Relaxed structures from a DFT study of S on As's site at the coherent twin boundary on (111) in BAs (F-43m); a rotation twin

They can include metastable forms, forms that only their symmetry keeps from distorting, and reference structures, such as a clean host or a free molecule. Many lattices were held, and may come from another functional. Learned potentials proposed many of the starting structures, and made any amorphous part.

A periodic cell with the fault and a point defect at one site (143 As, 144 B and 1 S atoms, charge +1), relaxed in r2SCAN:
288
Lattice="10.1538 -5.8623 0 0 11.7246 0 0 0 33.2042" pbc="T T T"
As 5.079 -2.93 2.054
As 8.462 -2.929 2.053
As 0 0.002 2.052
As 3.384 0.001 2.053
As 6.769 0.002 2.051
As 1.692 2.933 2.053
As 5.075 2.932 2.055
As 8.461 2.933 2.053
As 0 5.866 2.054
As 3.385 5.864 2.051
As 6.77 5.864 2.053
As 1.693 8.796 2.053
B 6.773 -3.908 2.747
B 1.692 -0.975 2.744
B 5.078 -0.975 2.743
B 8.462 -0.975 2.743
B 0 1.955 2.743
B 3.381 1.954 2.747
B 6.769 1.956 2.743
B 1.693 4.888 2.743
B 5.077 4.887 2.743
B 8.463 4.888 2.743
B 0 7.822 2.747
B 3.386 7.818 2.743
As 6.772 -3.909 4.823
As 1.693 -0.976 4.817
As 5.078 -0.977 4.814
As 8.461 -0.975 4.814
As 0 1.956 4.817
As 3.381 1.953 4.823
As 6.767 1.955 4.814
As 1.692 4.888 4.814
As 5.075 4.886 4.814
As 8.46 4.886 4.817
As -0.001 7.821 4.823
As 3.385 7.817 4.814
B 8.471 -4.89 5.514
B 3.386 -1.954 5.504
B 6.771 -1.953 5.507
B 1.683 0.973 5.514
B 5.076 0.977 5.507
B 8.46 0.98 5.507
B 0 3.911 5.504
B 3.382 3.91 5.507
B 6.767 3.909 5.504
B 1.693 6.842 5.507
B 5.077 6.839 5.507
B 0 9.783 5.514
As 8.455 -4.882 7.596
As 3.387 -1.956 7.572
As 6.767 -1.952 7.577
As 10.152 -1.95 7.572
As 1.696 0.98 7.596
As 5.078 0.977 7.577
As 8.459 0.976 7.577
As 3.384 3.91 7.577
As 6.765 3.906 7.572
As 10.153 3.902 7.596
As 1.692 6.838 7.577
As 5.074 6.84 7.577
B 5.078 -2.932 8.271
B 8.463 -2.925 8.269
B -0.001 0 8.306
B 3.387 -0.005 8.269
B 6.768 0 8.272
B 10.153 0.002 8.271
B 1.689 2.937 8.269
B 5.074 2.93 8.271
B 8.454 2.931 8.269
B 3.383 5.863 8.272
B 6.764 5.857 8.269
B 1.697 8.793 8.269
S 10.152 -5.863 10.374
As 8.479 -2.935 10.357
As 3.371 -0.016 10.357
As 6.768 0 10.362
As 10.152 0.004 10.363
As 1.672 2.928 10.357
As 5.071 2.928 10.363
As 8.454 2.948 10.357
As 6.78 5.847 10.357
As 3.383 5.862 10.362
As 1.698 8.81 10.356
As 5.08 8.79 10.363
B 6.773 -1.965 11.067
B 10.152 -1.949 11.068
B 1.656 0.956 11.051
B 5.063 0.976 11.067
B 8.466 0.986 11.066
B 3.378 3.897 11.067
B 6.762 3.904 11.068
B 10.152 3.947 11.051
B 1.684 6.848 11.067
B 5.087 6.839 11.067
B 8.494 6.818 11.052
B 3.388 9.766 11.067
As 6.77 -1.956 13.131
As 10.152 -1.952 13.134
As 1.675 0.966 13.132
As 5.074 0.974 13.131
As 8.459 0.978 13.131
As 3.38 3.907 13.132
As 6.766 3.905 13.134
As 10.152 3.925 13.132
As 1.692 6.841 13.131
As 5.077 6.835 13.131
As 8.476 6.829 13.132
As 3.386 9.768 13.134
B 10.152 -3.906 13.826
B 5.076 -0.98 13.822
B 8.46 -0.977 13.822
B 3.38 1.951 13.809
B 6.766 1.952 13.822
B 10.152 1.956 13.809
B 1.69 4.885 13.822
B 5.074 4.882 13.822
B 8.456 4.882 13.826
B 3.384 7.814 13.822
B 6.77 7.813 13.809
B 1.694 10.744 13.826
As 10.153 -3.909 15.899
As 5.077 -0.979 15.894
As 8.46 -0.977 15.894
As 3.378 1.949 15.889
As 6.767 1.952 15.894
As 10.153 1.959 15.889
As 1.691 4.885 15.894
As 5.074 4.883 15.894
As 8.46 4.884 15.899
As 3.385 7.814 15.894
As 6.774 7.812 15.889
As 1.692 10.746 15.899
B 8.46 -2.932 16.583
B 3.384 -0.003 16.583
B 6.768 -0.002 16.584
B 10.152 0.002 16.579
B 1.691 2.931 16.583
B 5.073 2.928 16.579
B 8.459 2.929 16.583
B 3.383 5.86 16.584
B 6.767 5.86 16.583
B 10.152 5.861 16.586
B 1.692 8.791 16.583
B 5.078 8.79 16.579
As 8.461 -2.932 18.657
As 3.384 -0.001 18.657
As 6.769 -0.001 18.657
As 1.692 2.93 18.657
As 5.074 2.929 18.655
As 8.461 2.929 18.657
As -0.001 5.863 18.655
As 3.384 5.861 18.657
As 6.768 5.861 18.657
As 1.692 8.792 18.657
As 5.078 8.791 18.655
As -0.001 11.723 18.659
B 6.769 -1.956 19.346
B 1.692 0.976 19.346
B 5.076 0.976 19.346
B 8.461 0.976 19.346
B -0.001 3.908 19.344
B 3.384 3.907 19.346
B 6.767 3.906 19.344
B 1.692 6.838 19.346
B 5.076 6.838 19.346
B 8.46 6.838 19.346
B -0.001 9.769 19.346
B 3.385 9.769 19.344
As 8.461 -4.886 21.419
As 3.385 -1.955 21.418
As 6.769 -1.955 21.42
As 1.692 0.977 21.42
As 5.077 0.976 21.42
As 8.461 0.976 21.42
As 0 3.908 21.418
As 3.384 3.907 21.42
As 6.768 3.907 21.418
As 1.692 6.839 21.419
As 5.077 6.839 21.42
As 0 9.77 21.42
B 6.769 -3.909 22.109
B 1.692 -0.978 22.108
B 5.077 -0.978 22.109
B 8.461 -0.978 22.108
B 0 1.954 22.108
B 3.384 1.953 22.109
B 6.769 1.953 22.109
B 1.692 4.884 22.109
B 5.077 4.884 22.109
B 8.461 4.884 22.108
B 0 7.815 22.109
B 3.384 7.816 22.109
As 6.77 -3.908 24.181
As 1.693 -0.977 24.18
As 5.077 -0.977 24.181
As 8.462 -0.977 24.181
As 0.001 1.954 24.18
As 3.385 1.954 24.181
As 6.77 1.954 24.181
As 1.693 4.885 24.181
As 5.077 4.885 24.181
As 8.462 4.885 24.18
As 0 7.817 24.181
As 3.385 7.817 24.181
B 5.077 -2.931 24.872
B 8.462 -2.931 24.871
B 0 0 24.871
B 3.385 0 24.872
B 6.769 0 24.871
B 1.692 2.931 24.872
B 5.077 2.931 24.872
B 8.462 2.931 24.872
B 0 5.862 24.872
B 3.385 5.862 24.871
B 6.77 5.862 24.872
B 1.693 8.794 24.872
As 5.077 -2.93 26.966
As 8.462 -2.93 26.966
As 0.001 0.001 26.966
As 3.385 0.001 26.966
As 6.77 0.001 26.966
As 1.693 2.932 26.966
As 5.078 2.932 26.966
As 8.462 2.932 26.966
As 0.001 5.863 26.966
As 3.385 5.863 26.966
As 6.77 5.863 26.966
As 1.693 8.794 26.966
B 6.77 -3.907 27.661
B 1.693 -0.976 27.661
B 5.078 -0.976 27.661
B 8.462 -0.976 27.661
B 0.001 1.955 27.661
B 3.385 1.955 27.661
B 6.77 1.955 27.661
B 1.693 4.886 27.661
B 5.078 4.886 27.661
B 8.462 4.886 27.661
B 0.001 7.817 27.661
B 3.385 7.817 27.661
As 6.77 -3.907 29.73
As 1.693 -0.976 29.731
As 5.077 -0.976 29.73
As 8.462 -0.976 29.731
As 0.001 1.956 29.731
As 3.385 1.955 29.73
As 6.77 1.955 29.731
As 1.693 4.887 29.731
As 5.077 4.886 29.73
As 8.462 4.886 29.731
As 0.001 7.818 29.73
As 3.385 7.818 29.731
B 8.462 -4.884 30.42
B 3.386 -1.953 30.421
B 6.77 -1.953 30.42
B 1.693 0.978 30.42
B 5.077 0.978 30.42
B 8.462 0.979 30.421
B 0.001 3.91 30.421
B 3.385 3.91 30.421
B 6.77 3.909 30.421
B 1.693 6.841 30.42
B 5.078 6.841 30.42
B 0.001 9.772 30.42
As 8.462 -4.883 32.493
As 3.386 -1.953 32.494
As 6.77 -1.952 32.493
As 1.693 0.979 32.493
As 5.077 0.979 32.493
As 8.462 0.979 32.493
As 0.001 3.911 32.494
As 3.385 3.91 32.493
As 6.769 3.91 32.494
As 1.693 6.842 32.493
As 5.078 6.841 32.493
As 0 9.772 32.493
B 5.079 -2.93 33.185
B 8.462 -2.929 33.184
B 0.001 0.002 33.183
B 3.385 0.002 33.184
B 6.77 0.002 33.183
B 1.693 2.933 33.184
B 5.076 2.932 33.185
B 8.462 2.933 33.184
B 0.001 5.866 33.185
B 3.385 5.864 33.183
B 6.77 5.864 33.184
B 1.693 8.796 33.184

A periodic cell with the fault and a point defect at one site (143 As, 144 B and 1 S atoms, charge +1), relaxed in r2SCAN:
288
Lattice="10.1538 -5.8623 0 0 11.7246 0 0 0 33.2042" pbc="T T T"
As 5.077 -2.932 2.052
As 8.465 -2.934 2.061
As 0 -0.001 2.053
As 3.385 -0.001 2.053
As 6.769 -0.001 2.052
As 1.692 2.931 2.053
As 5.073 2.929 2.061
As 8.461 2.93 2.052
As 0 5.862 2.052
As 3.384 5.862 2.052
As 6.769 5.861 2.052
As 1.692 8.797 2.061
B 5.077 -0.978 2.743
B 8.462 -0.977 2.745
B 6.769 1.953 2.745
B 1.692 4.885 2.743
B 5.076 4.885 2.745
B 8.461 4.885 2.743
B -0.001 7.816 2.745
B 3.386 7.817 2.745
B 6.769 7.815 2.745
B 1.692 -0.965 2.751
B 0.01 1.948 2.752
B 3.374 1.948 2.751
As 6.766 -3.907 4.815
As 10.15 -3.906 4.834
As 5.077 -0.978 4.813
As 8.459 -0.976 4.815
As 3.388 1.956 4.834
As 6.772 1.955 4.815
As 1.692 4.886 4.813
As 5.079 4.886 4.815
As 8.46 4.884 4.813
As -0.001 7.813 4.815
As 3.384 7.813 4.815
As 1.692 10.743 4.834
B 6.768 -1.954 5.507
B 5.08 0.975 5.505
B 8.461 0.976 5.51
B -0.001 3.911 5.505
B 3.385 3.911 5.505
B 6.77 3.908 5.507
B 10.151 3.906 5.505
B 1.692 6.838 5.507
B 5.077 6.839 5.51
B 8.458 6.838 5.505
B 3.387 9.768 5.505
B 1.693 0.977 5.553
As 8.473 -4.872 7.569
As 6.764 -1.952 7.575
As 10.148 -1.971 7.569
S 1.692 0.977 7.583
As 5.065 0.99 7.569
As 8.461 0.977 7.578
As 3.39 3.891 7.569
As 6.774 3.911 7.575
As 1.692 6.834 7.575
As 5.076 6.839 7.578
As 0.017 9.774 7.569
As 3.367 9.774 7.569
B 5.072 -2.92 8.278
B 8.456 -2.928 8.274
B 0.037 0.021 8.258
B 3.347 0.021 8.258
B 6.756 -0.002 8.278
B 1.692 2.888 8.258
B 5.082 2.934 8.274
B 8.467 2.943 8.278
B 0.007 5.852 8.278
B 3.377 5.852 8.278
B 6.782 5.861 8.278
B 1.692 8.787 8.274
As 5.075 -2.93 10.367
As 8.457 -2.928 10.364
As 0.011 0.007 10.363
As 3.373 0.007 10.363
As 6.767 0 10.367
As 1.692 2.918 10.363
As 5.081 2.934 10.364
As 8.463 2.933 10.367
As 0 5.86 10.367
As 3.383 5.861 10.367
As 6.771 5.863 10.367
As 1.692 8.789 10.364
B 8.462 -4.882 11.054
B 6.766 -1.952 11.062
B 10.151 -1.957 11.054
B 1.692 0.977 11.071
B 5.075 0.981 11.054
B 8.461 0.977 11.06
B 3.387 3.906 11.054
B 6.772 3.91 11.062
B 1.692 6.836 11.063
B 5.076 6.839 11.06
B 0.003 9.77 11.054
B 3.38 9.77 11.054
As 8.464 -4.885 13.128
As 3.384 -1.951 13.128
As 6.769 -1.953 13.13
As 1.692 0.977 13.139
As 5.074 0.977 13.128
As 8.461 0.977 13.129
As 0.002 3.907 13.128
As 3.382 3.907 13.128
As 6.77 3.909 13.13
As 1.692 6.839 13.131
As 5.077 6.84 13.129
As 0.001 9.774 13.128
B 6.77 -3.908 13.816
B 1.692 -0.977 13.821
B 5.076 -0.976 13.818
B 8.462 -0.977 13.817
B -0.001 1.955 13.821
B 3.385 1.955 13.821
B 6.768 1.954 13.816
B 1.692 4.885 13.818
B 5.076 4.885 13.816
B 8.462 4.886 13.818
B 0 7.818 13.817
B 3.384 7.818 13.816
As 6.77 -3.908 15.891
As 1.692 -0.977 15.894
As 5.077 -0.976 15.892
As 8.462 -0.977 15.891
As 0 1.955 15.894
As 3.385 1.955 15.894
As 6.769 1.954 15.891
As 1.692 4.886 15.892
As 5.076 4.886 15.891
As 8.462 4.886 15.892
As 0 7.818 15.891
As 3.385 7.818 15.891
B 5.077 -2.931 16.58
B 8.461 -2.93 16.581
B 0 0 16.582
B 3.385 0.001 16.582
B 6.769 0.001 16.58
B 1.692 2.932 16.582
B 5.077 2.932 16.581
B 8.461 2.932 16.58
B 0 5.863 16.58
B 3.385 5.863 16.58
B 6.769 5.863 16.58
B 1.692 8.794 16.582
As 5.077 -2.93 18.655
As 8.462 -2.93 18.655
As 0 0.001 18.656
As 3.385 0.001 18.656
As 6.77 0 18.655
As 1.692 2.932 18.656
As 5.077 2.932 18.655
As 8.461 2.932 18.655
As 0 5.863 18.655
As 3.385 5.863 18.655
As 6.769 5.863 18.655
As 1.693 8.794 18.655
B 8.461 -4.885 19.345
B 3.385 -1.954 19.345
B 6.769 -1.953 19.345
B 1.692 0.978 19.345
B 5.077 0.978 19.345
B 8.462 0.978 19.344
B 0 3.909 19.345
B 3.385 3.909 19.345
B 6.769 3.909 19.345
B 1.692 6.84 19.345
B 5.077 6.84 19.344
B 0 9.771 19.345
As 8.461 -4.885 21.418
As 3.385 -1.954 21.419
As 6.769 -1.953 21.418
As 1.692 0.978 21.418
As 5.077 0.978 21.418
As 8.462 0.978 21.418
As 0 3.909 21.418
As 3.385 3.909 21.418
As 6.769 3.909 21.418
As 1.693 6.84 21.418
As 5.077 6.84 21.418
As 0 9.771 21.418
B 6.769 -3.908 22.108
B 1.692 -0.977 22.108
B 5.077 -0.977 22.108
B 8.461 -0.977 22.108
B 0 1.955 22.108
B 3.385 1.955 22.108
B 6.769 1.955 22.108
B 1.692 4.886 22.108
B 5.077 4.886 22.108
B 8.461 4.886 22.108
B 0 7.817 22.108
B 3.385 7.817 22.108
As 6.769 -3.908 24.18
As 1.692 -0.977 24.18
As 5.077 -0.977 24.181
As 8.462 -0.976 24.18
As 0 1.955 24.18
As 3.385 1.955 24.18
As 6.769 1.955 24.18
As 1.692 4.886 24.18
As 5.077 4.886 24.18
As 8.462 4.886 24.18
As 0 7.817 24.18
As 3.385 7.817 24.18
B 5.077 -2.931 24.872
B 8.461 -2.931 24.871
B 0 0 24.872
B 3.385 0 24.872
B 6.769 0 24.872
B 1.692 2.932 24.872
B 5.077 2.932 24.871
B 8.461 2.932 24.872
B 0 5.863 24.872
B 3.385 5.863 24.872
B 6.769 5.863 24.872
B 1.692 8.794 24.872
As 5.077 -2.931 26.966
As 8.461 -2.931 26.966
As 0 0 26.966
As 3.385 0 26.966
As 6.769 0 26.966
As 1.692 2.932 26.966
As 5.077 2.931 26.966
As 8.461 2.931 26.966
As 0 5.862 26.966
As 3.384 5.862 26.966
As 6.769 5.862 26.966
As 1.692 8.794 26.966
B 6.769 -3.908 27.662
B 1.692 -0.977 27.661
B 5.077 -0.977 27.662
B 8.462 -0.977 27.662
B 0 1.954 27.661
B 3.385 1.954 27.661
B 6.769 1.954 27.662
B 1.692 4.886 27.662
B 5.077 4.885 27.662
B 8.461 4.885 27.662
B 0 7.817 27.662
B 3.385 7.817 27.662
As 6.769 -3.909 29.731
As 1.692 -0.977 29.73
As 5.077 -0.978 29.732
As 8.462 -0.977 29.731
As 0 1.954 29.73
As 3.384 1.954 29.731
As 6.769 1.954 29.731
As 1.692 4.886 29.732
As 5.076 4.885 29.731
As 8.461 4.885 29.732
As 0 7.817 29.731
As 3.384 7.817 29.731
B 8.462 -4.885 30.422
B 3.384 -1.954 30.422
B 6.77 -1.955 30.423
B 1.692 0.977 30.42
B 5.077 0.977 30.421
B 8.461 0.977 30.421
B 0 3.908 30.422
B 3.384 3.908 30.422
B 6.768 3.907 30.423
B 1.692 6.841 30.423
B 5.077 6.839 30.421
B 0 9.771 30.422
As 8.462 -4.886 32.494
As 3.385 -1.954 32.494
As 6.771 -1.956 32.496
As 1.692 0.977 32.492
As 5.076 0.976 32.494
As 8.461 0.976 32.493
As 0 3.908 32.494
As 3.384 3.908 32.494
As 6.767 3.907 32.496
As 1.692 6.841 32.496
As 5.077 6.839 32.493
As 0 9.77 32.494
B 5.077 -2.932 33.185
B 8.465 -2.934 33.189
B 0.001 0 33.184
B 3.384 0 33.184
B 6.769 -0.001 33.184
B 1.692 2.93 33.184
B 5.073 2.929 33.189
B 8.461 2.93 33.185
B 0 5.862 33.185
B 3.385 5.862 33.185
B 6.769 5.862 33.185
B 1.692 8.797 33.189

A periodic cell with the fault and a point defect at one site (143 As, 144 B and 1 S atoms, charge +1), relaxed in r2SCAN:
288
Lattice="10.1538 -5.8623 0 0 11.7246 0 0 0 33.2042" pbc="T T T"
As 5.077 -2.932 2.053
As 8.461 -2.931 2.053
As 0 0 2.052
As 3.384 0 2.052
As 6.769 0 2.053
As 1.692 2.931 2.052
As 5.076 2.931 2.053
As 8.461 2.931 2.053
As 0 5.862 2.053
As 3.384 5.862 2.053
As 6.769 5.862 2.053
As 1.692 8.793 2.053
B 6.77 -3.909 2.744
B 1.692 -0.977 2.743
B 5.077 -0.977 2.744
B 8.462 -0.978 2.744
B 0 1.954 2.743
B 3.384 1.954 2.743
B 6.768 1.954 2.744
B 1.692 4.885 2.744
B 5.076 4.885 2.744
B 8.462 4.885 2.744
B 0 7.817 2.744
B 3.384 7.817 2.744
As 6.77 -3.909 4.818
As 1.692 -0.977 4.816
As 5.076 -0.977 4.817
As 8.462 -0.978 4.817
As 0 1.954 4.816
As 3.384 1.954 4.816
As 6.768 1.953 4.818
As 1.692 4.885 4.816
As 5.075 4.884 4.818
As 8.461 4.885 4.816
As -0.001 7.817 4.818
As 3.384 7.817 4.818
B 8.464 -4.886 5.509
B 3.384 -1.952 5.51
B 6.769 -1.954 5.507
B 1.692 0.977 5.505
B 5.074 0.976 5.509
B 8.461 0.977 5.507
B 0.002 3.907 5.509
B 3.382 3.907 5.51
B 6.769 3.908 5.507
B 1.692 6.84 5.507
B 5.077 6.839 5.507
B 0 9.773 5.509
As 8.463 -4.885 7.583
As 3.383 -1.953 7.583
As 6.768 -1.954 7.577
As 1.692 0.977 7.577
As 5.075 0.977 7.583
As 8.461 0.977 7.577
As 0 3.906 7.583
As 3.383 3.906 7.583
As 6.769 3.908 7.577
As 1.692 6.839 7.577
As 5.076 6.839 7.577
As 0.001 9.772 7.583
B 5.077 -2.931 8.27
B 8.461 -2.931 8.271
B 0.009 0.005 8.278
B 3.376 0.005 8.278
B 6.768 0 8.27
B 1.692 2.921 8.278
B 5.078 2.932 8.271
B 8.462 2.932 8.271
B 0 5.862 8.27
B 3.384 5.862 8.27
B 6.77 5.862 8.27
B 1.692 8.792 8.271
As 5.08 -2.933 10.362
As 8.46 -2.93 10.363
As 3.388 -0.002 10.382
As 6.771 -0.001 10.362
As 1.692 2.936 10.382
As 5.078 2.932 10.363
As 8.459 2.93 10.362
As 0 5.865 10.362
As 3.384 5.865 10.362
As 6.767 5.86 10.362
As 10.15 5.86 10.382
As 1.692 8.792 10.363
B 8.458 -4.884 11.06
B 6.77 -1.954 11.062
B 10.151 -1.952 11.06
B 1.693 0.977 11.107
B 5.08 0.978 11.06
B 8.461 0.977 11.06
B 3.387 3.911 11.06
B 6.769 3.908 11.062
B 1.692 6.84 11.062
B 5.077 6.839 11.061
B -0.001 9.767 11.06
B 3.386 9.767 11.059
As 6.772 -1.956 13.128
As 3.39 -1.939 13.121
S 1.693 0.977 13.127
As 5.066 0.964 13.122
As 8.462 0.977 13.126
As 0.016 3.905 13.121
As 3.368 3.906 13.121
As 6.766 3.906 13.128
As 10.148 3.924 13.122
As 1.692 6.843 13.128
As 5.077 6.839 13.126
As 8.472 6.827 13.121
B 6.779 -3.907 13.826
B 5.08 -0.98 13.825
B 8.466 -0.987 13.826
B 1.692 -0.938 13.808
B 0.034 1.934 13.808
B 3.35 1.934 13.808
B 6.758 1.954 13.826
B 1.691 4.89 13.825
B 5.072 4.875 13.826
B 8.457 4.883 13.826
B 0.006 7.825 13.826
B 3.378 7.825 13.826
As 1.692 -0.958 15.893
As 5.079 -0.979 15.895
As 8.463 -0.977 15.893
As 0.016 1.945 15.893
As 3.368 1.944 15.893
As 6.768 1.952 15.893
As 10.152 1.956 15.893
As 1.692 4.887 15.895
As 5.074 4.886 15.893
As 8.459 4.884 15.896
As 3.385 7.818 15.894
As 6.77 7.814 15.893
B 5.078 -2.932 16.585
B 8.464 -2.933 16.571
B 3.387 -0.002 16.588
B 6.769 -0.001 16.585
B 1.692 2.935 16.588
B 5.073 2.929 16.571
B 8.46 2.931 16.585
B 0 5.863 16.585
B 3.383 5.863 16.585
B 6.768 5.861 16.585
B 10.15 5.86 16.588
B 1.692 8.796 16.571
As 5.078 -2.932 18.657
As 8.467 -2.934 18.651
As -0.001 0 18.661
As 3.384 0 18.661
As 6.77 -0.001 18.657
As 1.692 2.931 18.661
As 5.071 2.928 18.651
As 8.46 2.93 18.657
As 0 5.863 18.657
As 3.384 5.863 18.657
As 6.768 5.861 18.657
As 1.692 8.8 18.651
B 3.385 -1.955 19.346
B 6.771 -1.956 19.342
B 1.692 0.977 19.349
B 5.077 0.976 19.346
B 8.461 0.977 19.347
B 0 3.909 19.346
B 3.383 3.909 19.346
B 6.766 3.906 19.342
B 10.152 3.908 19.346
B 1.692 6.842 19.342
B 5.076 6.839 19.347
B 8.46 6.838 19.346
As 8.461 -4.886 21.419
As 3.384 -1.954 21.419
As 6.771 -1.956 21.417
As 1.692 0.977 21.422
As 5.077 0.977 21.419
As 8.461 0.977 21.42
As 0 3.908 21.419
As 3.384 3.908 21.42
As 6.767 3.906 21.417
As 1.692 6.842 21.417
As 5.076 6.839 21.42
As -0.001 9.77 21.419
B 6.769 -3.909 22.109
B 10.153 -3.909 22.109
B 1.692 -0.978 22.109
B 5.077 -0.978 22.107
B 8.461 -0.978 22.109
B 3.384 1.954 22.109
B 6.768 1.953 22.109
B 1.692 4.886 22.107
B 5.076 4.885 22.109
B 8.46 4.884 22.107
B -0.001 7.816 22.109
B 3.384 7.816 22.109
As 6.769 -3.909 24.181
As 1.692 -0.977 24.181
As 5.077 -0.978 24.18
As 8.461 -0.977 24.181
As 0 1.954 24.181
As 3.384 1.954 24.181
As 6.769 1.954 24.181
As 1.692 4.886 24.18
As 5.077 4.885 24.181
As 8.461 4.885 24.18
As 0 7.816 24.181
As 3.384 7.816 24.181
B 5.077 -2.932 24.871
B 8.461 -2.931 24.872
B -0.001 -0.001 24.871
B 3.384 -0.001 24.871
B 6.769 -0.001 24.871
B 1.692 2.931 24.871
B 5.076 2.931 24.872
B 8.461 2.931 24.871
B -0.001 5.862 24.871
B 3.384 5.862 24.871
B 6.769 5.862 24.871
B 1.692 8.793 24.871
As 5.077 -2.931 26.965
As 8.461 -2.931 26.966
As 0 0 26.966
As 3.384 0 26.966
As 6.769 0 26.966
As 1.692 2.931 26.965
As 5.077 2.931 26.966
As 8.461 2.931 26.966
As 0 5.862 26.966
As 3.384 5.862 26.966
As 6.769 5.862 26.966
As 1.692 8.793 26.966
B 6.769 -3.908 27.661
B 1.692 -0.977 27.66
B 5.077 -0.977 27.66
B 8.461 -0.977 27.661
B 0 1.954 27.66
B 3.384 1.954 27.66
B 6.769 1.954 27.661
B 1.692 4.885 27.66
B 5.077 4.885 27.661
B 8.461 4.885 27.66
B 0 7.816 27.661
B 3.385 7.816 27.66
As 6.769 -3.908 29.73
As 1.692 -0.977 29.73
As 5.077 -0.977 29.73
As 8.461 -0.977 29.73
As 0 1.954 29.73
As 3.385 1.954 29.73
As 6.769 1.954 29.73
As 1.692 4.885 29.73
As 5.077 4.885 29.73
As 8.461 4.885 29.73
As 0 7.816 29.73
As 3.384 7.816 29.73
B 8.461 -4.885 30.42
B 3.385 -1.954 30.42
B 6.769 -1.954 30.42
B 1.692 0.977 30.42
B 5.077 0.977 30.42
B 8.462 0.977 30.42
B 0 3.908 30.42
B 3.385 3.908 30.42
B 6.769 3.908 30.42
B 1.692 6.839 30.42
B 5.077 6.839 30.42
B 0 9.77 30.42
As 8.461 -4.885 32.493
As 3.384 -1.954 32.493
As 6.769 -1.954 32.493
As 1.692 0.977 32.493
As 5.077 0.977 32.493
As 8.461 0.977 32.493
As 0 3.908 32.493
As 3.385 3.908 32.493
As 6.769 3.908 32.493
As 1.692 6.839 32.493
As 5.077 6.839 32.493
As 0 9.77 32.493
B 5.077 -2.931 33.184
B 8.462 -2.931 33.184
B 0 0 33.184
B 3.385 0 33.184
B 6.769 0 33.184
B 1.692 2.931 33.183
B 5.077 2.931 33.184
B 8.461 2.931 33.184
B 0 5.862 33.184
B 3.385 5.862 33.184
B 6.769 5.862 33.184
B 1.692 8.793 33.184
